Relaxed surfaces of UHf22MgO24N16 (Pm)

Miller indices refer to the conventional cell with roughly a = 10.5 Å, b = 8.1 Å, c = 10.5 Å, beta = 90.0°. A slab's termination, or an adsorbate's site, needn't be the most stable one. Unless it was free, the lattice is the bulk crystal's, which may come from another functional.

A (021) slab (66 Hf, 3 Mg, 48 N, 72 O and 3 U atoms), relaxed in r2SCAN with the first 64 atoms held:
192
Lattice="10.5315 0 0 0.0089 22.5518 0 0 0 25.2645" pbc="T T F"
N 7.046 0.208 11.515
N 3.447 0.267 11.511
N 3.459 5.867 11.507
N 7.069 5.876 11.504
N 3.451 11.531 11.48
N 7.05 11.484 11.516
N 3.467 17.126 11.514
N 7.078 17.126 11.514
O 0.005 5.332 11.713
O 10.532 16.606 11.713
O 0.042 22.131 11.711
O 0.038 10.886 11.791
Hf 5.299 4.823 11.908
Hf 5.278 16.064 11.921
Hf 5.322 21.63 11.928
Hf 5.317 10.368 11.964
Hf 1.986 4.347 12.09
Hf 8.497 4.273 12.119
Hf 1.951 9.931 12.14
Hf 8.565 9.951 12.065
Hf 2.033 15.591 12.103
Hf 8.5 15.572 12.11
Hf 1.955 21.187 12.09
Hf 8.57 21.253 12.132
O 3.832 20.228 12.427
O 6.645 3.337 12.478
O 3.857 3.362 12.468
O 3.828 8.992 12.532
O 6.687 8.959 12.501
O 3.863 14.605 12.481
O 6.681 14.6 12.483
O 6.691 20.224 12.471
O 1.408 2.506 12.796
O 9.087 2.48 12.807
O 1.393 8.098 12.8
O 9.127 8.102 12.818
O 1.426 13.738 12.813
O 9.131 13.736 12.814
O 1.397 19.383 12.825
O 9.132 19.374 12.809
U 3.236 1.473 13.193
Hf 7.366 1.468 13.194
Hf 3.241 7.128 13.191
Hf 7.312 7.122 13.193
Hf 7.314 12.743 13.195
Hf 3.235 12.773 13.183
Hf 3.246 18.401 13.183
Hf 7.316 18.395 13.185
Mg 10.486 1.102 13.335
Hf 10.516 6.639 13.379
Hf 10.521 12.266 13.378
Hf 10.52 17.911 13.37
O 5.233 0.325 13.633
O 5.263 6.113 13.58
O 5.222 11.715 13.589
O 5.267 17.386 13.572
N 1.8 5.591 13.783
N 8.727 5.569 13.784
N 1.869 11.219 13.779
N 8.717 11.232 13.774
N 8.731 16.845 13.784
N 1.805 16.862 13.77
N 1.969 22.506 13.775
N 8.707 22.481 13.785
N 3.445 4.281 7.783
N 7.092 4.281 7.791
O 0.013 8.943 7.809
N 7.086 9.909 7.797
N 3.407 9.998 7.835
N 3.448 15.584 7.792
N 7.088 15.593 7.783
N 3.456 21.206 7.761
N 7.082 21.21 7.794
O 10.523 14.986 8.034
O 10.528 3.658 8.053
O 0.014 20.571 8.063
Hf 5.271 3.374 8.264
Hf 5.349 8.939 8.263
Hf 5.301 14.685 8.251
Hf 5.276 20.287 8.263
Hf 2.014 2.945 8.429
Hf 8.519 2.935 8.437
Hf 1.869 8.515 8.409
Hf 8.621 8.59 8.441
Hf 8.522 14.215 8.444
Hf 1.966 14.264 8.404
Hf 2.02 19.854 8.414
Hf 8.523 19.872 8.436
O 3.808 7.438 8.482
O 3.864 13.135 8.636
O 3.867 1.843 8.718
O 6.669 1.845 8.73
O 6.661 7.466 8.742
O 6.631 13.137 8.741
O 3.864 18.759 8.698
O 6.672 18.772 8.738
O 1.417 0.949 8.948
O 9.118 0.956 8.98
O 9.117 6.586 9.001
O 1.405 12.333 8.982
O 9.076 12.303 8.966
O 1.418 17.888 8.965
O 9.119 17.89 8.965
O 1.407 6.618 9.087
Hf 3.247 0.015 9.31
Hf 3.265 5.676 9.341
Hf 7.283 0.028 9.377
Hf 7.297 5.656 9.368
U 3.235 11.279 9.368
Hf 7.358 11.304 9.362
Hf 3.253 16.945 9.359
Hf 7.29 16.951 9.368
Hf 10.52 5.15 9.563
Hf 10.524 16.464 9.556
Hf 10.539 22.075 9.578
Mg 10.494 11.035 9.653
O 5.261 4.638 9.823
O 5.272 15.915 9.836
O 5.239 21.53 9.843
O 5.24 10.097 9.887
N 1.815 4.088 10.023
N 8.72 4.07 10.043
N 1.868 9.733 10.006
N 8.777 9.75 10.015
N 1.802 15.374 10.032
N 8.727 15.373 10.04
N 1.86 20.994 10.023
N 8.721 21.007 10.031
N 7.047 12.969 15.237
N 7.061 18.652 15.248
N 3.434 1.735 15.267
N 7.05 1.69 15.255
N 3.457 7.341 15.262
N 7.076 7.342 15.262
N 3.439 13.028 15.292
N 3.439 18.592 15.269
O 0.037 1.099 15.474
O 10.527 6.806 15.461
O 0.066 12.331 15.473
O 0.013 18.064 15.466
Hf 5.283 11.857 15.729
Hf 5.31 17.579 15.723
Hf 5.294 0.575 15.798
Hf 5.269 6.269 15.751
Hf 8.566 0.129 15.869
Hf 2.016 5.777 15.936
Hf 8.509 5.765 15.931
Hf 1.972 11.388 15.862
Hf 8.495 17.016 15.936
Hf 1.962 17.069 15.901
Hf 1.961 0.13 15.972
Hf 8.556 11.434 15.96
O 3.834 10.455 16.294
O 6.676 10.453 16.33
O 3.845 16.044 16.308
O 3.854 4.835 16.353
O 6.679 4.834 16.353
O 6.635 16.16 16.365
O 6.699 21.747 16.373
O 3.837 21.751 16.389
O 9.13 3.926 16.499
O 9.07 15.224 16.49
O 1.422 3.951 16.595
O 1.396 9.599 16.574
O 9.123 9.573 16.59
O 1.399 15.218 16.607
O 1.394 20.845 16.562
O 9.133 20.846 16.552
Hf 7.291 2.839 16.842
Hf 3.249 2.868 16.91
Hf 3.257 8.493 16.856
Hf 7.286 8.493 16.862
Mg 10.402 13.807 16.899
Hf 7.321 14.093 16.854
Hf 3.246 19.756 16.863
Hf 7.292 19.773 16.867
Hf 10.521 2.408 16.974
Hf 10.517 8.058 17.03
U 3.214 14.187 17.036
Hf 10.513 19.326 17.033
O 5.25 2.107 17.249
O 5.262 7.768 17.244
O 5.261 19.054 17.237
O 5.268 13.328 17.256
N 1.836 1.505 17.518
N 8.718 1.516 17.487
N 8.712 7.129 17.509
N 1.819 7.152 17.501
N 2.041 12.803 17.535
N 8.641 12.766 17.48
N 1.817 18.405 17.506
N 8.708 18.417 17.508

A (001) slab (22 Hf, 1 Mg, 16 N, 24 O and 1 U atoms), relaxed in r2SCAN with the first 28 atoms held:
64
Lattice="8.0751 0 0 0 10.5315 0 0 0 25.0724" pbc="T T F"
N 4.038 1.819 10.441
N 0 8.571 10.444
N 0 1.833 10.47
N 4.038 8.667 10.455
Hf 2.038 5.219 10.6
Hf 6.037 5.219 10.6
Hf 1.983 1.971 11.025
Hf 6.092 1.971 11.025
Hf 2.046 8.585 11.071
Hf 6.029 8.585 11.071
O 2.035 3.849 12.107
O 6.041 3.849 12.107
O 2.075 6.708 12.088
O 6 6.708 12.088
O 2.024 1.409 13.022
O 6.051 1.409 13.022
O 2.006 9.143 13.019
O 6.069 9.143 13.019
Hf 2.023 3.224 14.07
Hf 6.052 3.224 14.07
Hf 2.023 7.295 14.064
Hf 6.052 7.295 14.064
Hf 2.024 0.02 14.588
Hf 6.051 0.02 14.588
N 0 3.467 14.629
N 0 7.077 14.639
N 4.038 3.463 14.657
N 4.038 7.073 14.657
O 0 1.464 7.748
O 4.038 1.503 7.791
O 0 8.919 7.786
O 4.038 9.012 7.789
Hf 0 2.973 8.814
U 0 7.308 8.775
Hf 4.038 3.081 8.896
Hf 4.038 7.441 8.883
Mg 0 0.015 9.095
Hf 4.038 0.015 9.132
N 1.998 7.09 9.313
N 6.077 7.09 9.313
N 2.005 3.487 9.367
N 6.07 3.487 9.367
O 4.038 5.32 9.968
O 2.091 10.506 10.033
O 5.984 10.506 10.033
O 0 5.417 10.062
O 0 0.015 15.197
O 4.038 0.015 15.197
O 2.02 5.277 15.255
O 6.055 5.277 15.255
N 2.02 1.82 15.747
N 6.056 1.82 15.747
N 2.021 8.73 15.728
N 6.054 8.73 15.728
Hf 0 5.279 16.038
Hf 4.038 5.276 16.05
Hf 0 2.187 16.208
Hf 4.038 2.186 16.225
Hf 0 8.37 16.198
Hf 4.038 8.366 16.211
O 0 3.756 17.332
O 4.038 3.755 17.349
O 0 6.803 17.329
O 4.038 6.8 17.343

A (010) slab (44 Hf, 2 Mg, 32 N, 48 O and 2 U atoms), relaxed in r2SCAN with the first 64 atoms held:
128
Lattice="10.5283 0 0 -0.0045 10.5315 0 0 0 29.587" pbc="T T F"
O 2.757 0.035 11.74
O 4.789 3.825 11.727
O 5.721 1.391 11.796
N 8.413 1.8 11.776
Hf 3.773 1.948 11.756
Hf 6.765 3.24 11.779
N 2.042 3.448 11.8
Hf 3.3 5.314 11.764
O 7.852 5.262 11.779
O 4.807 6.684 11.767
N 2.097 7.047 11.783
Hf 6.77 7.31 11.779
Hf 3.724 8.562 11.819
N 8.431 8.726 11.783
O 5.72 9.125 11.778
Hf 7.287 10.514 11.778
O 7.914 0.004 13.802
O 0.412 1.408 13.802
N 3.145 1.962 13.802
Hf 8.968 1.985 13.802
U 1.518 3.237 13.802
N 7.34 3.457 13.802
O 10.022 3.857 13.802
O 2.746 5.235 13.802
Hf 8.457 5.298 13.802
O 10.048 6.645 13.802
N 7.328 7.068 13.802
Hf 1.521 7.367 13.802
Hf 9.045 8.497 13.802
N 3.169 8.7 13.802
O 0.437 9.088 13.802
Mg 1.912 10.487 13.802
O 5.721 1.391 15.808
N 8.413 1.8 15.827
Hf 3.773 1.948 15.848
Hf 6.765 3.24 15.825
N 2.042 3.448 15.804
Hf 3.3 5.314 15.84
O 7.852 5.262 15.825
O 4.807 6.684 15.836
N 2.097 7.047 15.821
Hf 6.77 7.31 15.825
Hf 3.724 8.562 15.785
N 8.431 8.726 15.82
O 5.72 9.125 15.826
Hf 7.287 10.514 15.826
O 2.757 0.035 15.864
O 4.789 3.825 15.877
O 0.459 1.421 17.839
N 3.157 1.866 17.839
Hf 9.003 2.028 17.839
Hf 1.492 3.231 17.839
N 7.358 3.461 17.839
O 10.058 3.859 17.839
O 2.625 5.218 17.839
Hf 8.495 5.273 17.839
O 10.062 6.676 17.839
N 7.357 7.072 17.839
Hf 1.522 7.31 17.839
Hf 9.021 8.495 17.839
N 3.14 8.714 17.839
O 0.458 9.126 17.839
Hf 2.032 10.518 17.839
O 7.912 10.526 17.839
O 4.841 3.837 7.593
O 5.677 9.106 7.638
O 5.676 1.417 7.668
N 2.2 3.471 7.737
O 4.845 6.683 7.658
O 2.892 0.006 7.779
N 8.308 1.796 7.762
Hf 3.693 2.013 7.832
Hf 6.826 3.247 7.849
O 7.645 5.266 7.771
N 2.211 7.052 7.769
N 8.315 8.733 7.765
Hf 3.277 5.268 7.859
Hf 6.83 7.282 7.85
Hf 3.688 8.514 7.86
Hf 7.247 10.526 7.867
Hf 2.056 0 9.732
O 0.487 1.414 9.709
Hf 9.021 2.006 9.706
Hf 1.491 3.26 9.654
O 10.031 3.856 9.709
Hf 8.474 5.267 9.706
O 10.035 6.675 9.723
Hf 1.501 7.275 9.72
Hf 9.03 8.521 9.708
O 0.489 9.122 9.736
N 3.199 1.863 9.754
N 7.316 3.445 9.766
O 2.656 5.23 9.785
N 7.319 7.088 9.768
N 3.189 8.703 9.768
O 7.877 10.527 9.782
O 2.735 0.065 19.819
N 8.462 1.793 19.848
Hf 3.75 1.973 19.838
O 7.897 5.254 19.836
N 2.033 7.043 19.826
N 8.437 8.706 19.85
O 5.743 1.412 19.891
Hf 6.768 3.26 19.913
N 2.042 3.414 19.885
O 4.792 3.845 19.881
Hf 3.23 5.273 19.894
O 4.756 6.674 19.881
Hf 6.713 7.277 19.885
O 5.729 9.125 19.906
Hf 7.275 10.501 19.884
Hf 3.705 8.56 19.963
Hf 1.528 7.308 21.741
Mg 1.8 10.384 21.682
Hf 8.934 1.931 21.751
O 2.429 5.26 21.83
Hf 8.481 5.333 21.764
N 7.397 7.039 21.835
Hf 8.921 8.517 21.775
N 2.994 8.646 21.844
O 0.323 9.036 21.781
N 3.032 2.011 21.897
N 7.545 3.439 21.878
O 10.207 3.85 21.874
O 8.094 10.524 21.86
O 0.414 1.373 22.047
U 1.566 3.181 21.956
O 10.03 6.64 22.139

A (10-1) slab (44 Hf, 2 Mg, 32 N, 48 O and 2 U atoms), relaxed in r2SCAN with the first 57 atoms held:
128
Lattice="8.0751 0 0 0 14.8884 0 0 0 30.3029" pbc="T T F"
O 4.038 3.053 11.94
O 0 3.086 11.952
Hf 2.023 7.815 12.037
Hf 6.052 7.815 12.037
N 4.038 7.239 12.3
N 0 7.255 12.29
O 2.006 9.861 12.606
O 6.069 9.861 12.606
Hf 0 1.16 12.858
Hf 4.038 1.2 12.899
N 0 13.941 13.081
N 4.038 13.951 13.051
N 2.019 0.98 13.491
N 6.056 0.98 13.491
Hf 1.983 13.646 13.571
Hf 6.092 13.646 13.571
O 4.038 5.049 13.929
O 0 5.076 13.905
N 2.025 7.669 14.221
N 6.05 7.669 14.221
Hf 0 7.145 14.482
Hf 4.038 7.09 14.477
O 2.024 11.837 14.586
O 6.051 11.837 14.586
Hf 2.024 9.747 14.711
Hf 6.051 9.747 14.711
O 0 9.292 15.137
O 4.038 9.296 15.146
O 0 1.803 15.232
O 4.038 1.9 15.157
Hf 2.038 1.355 15.567
Hf 6.037 1.355 15.567
O 2.035 14.209 15.665
O 6.041 14.209 15.665
U 0 4.084 15.775
Hf 4.038 4.106 15.76
N 2.002 3.564 15.996
N 6.073 3.564 15.996
O 4.038 6.117 16.309
O 0 6.159 16.285
Hf 2.023 12.379 16.611
Hf 6.052 12.379 16.611
N 2.018 10.203 16.785
N 6.057 10.203 16.785
N 4.038 12.132 17.195
N 0 12.155 17.177
Hf 0 9.931 17.381
Hf 4.038 9.95 17.366
O 2.075 1.356 17.673
O 6 1.356 17.673
N 0 3.836 17.828
N 4.038 3.895 17.903
Hf 2.046 3.402 18.281
Hf 6.029 3.402 18.281
O 4.038 8.114 18.309
O 0 8.156 18.322
Mg 0 6.123 18.376
O 4.038 9.113 7.843
O 0 9.13 7.853
O 2.024 6.682 8.117
O 6.051 6.682 8.117
Hf 2.064 8.623 8.284
Hf 6.011 8.623 8.284
U 0 11.42 8.273
N 1.993 10.944 8.499
N 6.082 10.944 8.499
Hf 4.038 11.487 8.51
O 0 13.274 8.777
O 4.038 13.378 8.853
N 2.022 2.924 9.232
N 6.054 2.924 9.232
Hf 2.02 5.01 9.287
Hf 6.055 5.01 9.287
N 0 4.801 9.781
N 4.038 4.78 9.798
Hf 0 2.58 9.926
Hf 4.038 2.603 9.908
O 2.077 8.764 10.22
O 5.998 8.764 10.22
N 0 11.138 10.371
N 4.038 11.244 10.486
O 4.038 0.702 10.821
O 0 0.751 10.829
Hf 1.994 10.884 10.882
Hf 6.082 10.884 10.882
Hf 4.038 13.519 10.917
Mg 0 13.614 10.858
O 2.023 5.613 11.4
O 6.053 5.613 11.4
O 2.058 12.917 11.41
O 6.017 12.917 11.41
Hf 0 5.167 11.826
Hf 4.038 5.157 11.867
Hf 4.038 6.026 18.434
O 2.046 5.469 18.846
O 6.029 5.469 18.846
O 2.023 13.053 18.885
O 6.052 13.053 18.885
O 0 10.483 19.414
O 4.038 10.451 19.411
Hf 0 12.528 19.392
Hf 4.038 12.523 19.408
Hf 2.021 0.344 19.457
Hf 6.054 0.344 19.457
N 0 14.77 19.697
N 4.038 14.752 19.709
O 2.002 2.446 20.035
O 6.074 2.446 20.035
Hf 0 8.506 20.347
N 4.038 6.39 20.442
Hf 4.038 8.527 20.384
N 0 6.392 20.453
Hf 1.975 6.11 20.93
Hf 6.1 6.11 20.93
N 2.028 8.229 21.027
N 6.047 8.229 21.027
O 0 12.699 21.397
O 4.038 12.686 21.407
N 2.02 0.285 21.63
N 6.055 0.285 21.63
Hf 0 14.622 21.741
Hf 4.038 14.617 21.747
Hf 2.016 2.491 22.029
Hf 6.059 2.491 22.029
O 2.017 4.459 22.098
O 6.058 4.459 22.098
O 0 2.031 22.47
O 4.038 2.033 22.46
